Relaxed structures from a DFT study of the aqueous cleavage of the Si-C bond of Si(OH)3-CH2SiH3 (a cluster model of SiC or SiCO) by HF; 2 further explicit waters

They can include metastable forms and fragments. Learned potentials proposed many of the starting structures.

The reactants' complex (1 C, 1 F, 13 H, 5 O and 2 Si atoms, singlet), relaxed in B3LYP-D4 in a continuum of water:
22
pbc="F F F"
O -0.469 0.895 1.225
Si -0.166 -0.478 0.385
O -1.46 -0.807 -0.622
O 1.109 -0.32 -0.638
C 0.173 -1.846 1.569
Si 1.656 -1.66 2.703
F 0.501 1.683 -2.564
O -1.457 0.406 -3.038
O -0.549 3.097 -0.375
H -1.553 -0.127 -2.203
H -2.347 -0.831 -0.23
H 1.07 0.371 -1.327
H 0.297 -2.779 0.991
H -0.722 -1.982 2.202
H 1.51 -0.468 3.577
H 1.795 -2.857 3.574
H 2.91 -1.512 1.92
H -0.127 2.758 -1.19
H -1.319 -0.236 -3.754
H -0.353 1.135 -2.836
H -0.526 1.741 0.708
H 0.027 3.818 -0.076

The products' complex (1 C, 1 F, 13 H, 5 O and 2 Si atoms, singlet), relaxed in B3LYP-D4 in a continuum of water:
22
pbc="F F F"
O -0.907 1.722 -0.905
Si -0.489 0.714 -2.096
O 0.763 1.299 -2.956
O -0.208 -0.805 -1.617
C 1.215 0.164 1.807
Si 2.609 -0.145 0.603
F -1.669 0.69 -3.199
O -1.518 -1.834 0.517
O -2.408 0.738 1.059
H -1.495 1.396 -0.163
H 1.62 1.407 -2.516
H -0.677 -1.196 -0.836
H 1.258 1.195 2.193
H 0.241 0.02 1.318
H 2.573 -1.533 0.073
H 2.543 0.79 -0.551
H 3.93 0.055 1.259
H -2.157 -2.531 0.299
H -0.941 -2.217 1.198
H -3.36 0.817 0.89
H -2.205 -0.22 0.961
H 1.282 -0.529 2.661

An intermediate (1 C, 1 F, 13 H, 5 O and 2 Si atoms, singlet), relaxed in B3LYP-D4 in a continuum of water:
22
pbc="F F F"
O 0.575 -2.025 -0.872
Si -0.579 -0.927 -0.771
O -1.676 -0.892 -1.879
O -0.896 -0.455 0.731
C 2.319 1.116 0.511
Si 1.081 1.689 -0.735
F -3.656 0.374 -1.651
O 2.287 -2.453 1.054
O -3.1 0.965 0.948
H 1.222 -2.183 -0.113
H -2.755 -0.207 -1.779
H -1.731 0.091 0.892
H 2.897 1.985 0.867
H 1.821 0.648 1.374
H 0.37 0.445 -1.326
H -0.034 2.502 -0.211
H 1.657 2.265 -1.969
H -3.473 0.83 0.046
H 2.441 -1.641 1.564
H 1.963 -3.097 1.706
H 3.018 0.394 0.06
H -3.751 0.576 1.553

An intermediate (1 C, 1 F, 13 H, 5 O and 2 Si atoms, singlet), relaxed in B3LYP-D4 in a continuum of water:
22
pbc="F F F"
O 1.706 -0.736 -0.545
Si 0.312 0.177 -0.995
O 0.461 1.157 0.468
O 0.538 1.56 -1.939
C -1.387 -0.446 -0.493
Si -2.787 0.635 -1.088
F 0.278 -0.784 -2.482
O 2.267 -1.402 1.789
O 0.573 0.084 2.838
H 2.081 -1.126 0.781
H 1.172 1.813 0.433
H 0.568 1.364 -2.886
H -1.56 -1.459 -0.89
H -1.461 -0.495 0.606
H -2.803 0.737 -2.572
H -2.682 2.015 -0.543
H -4.111 0.096 -0.669
H 1.932 -1.425 -1.189
H 1.571 -0.823 2.349
H 3.165 -1.112 2.025
H -0.252 -0.382 3.047
H 0.419 0.551 1.953
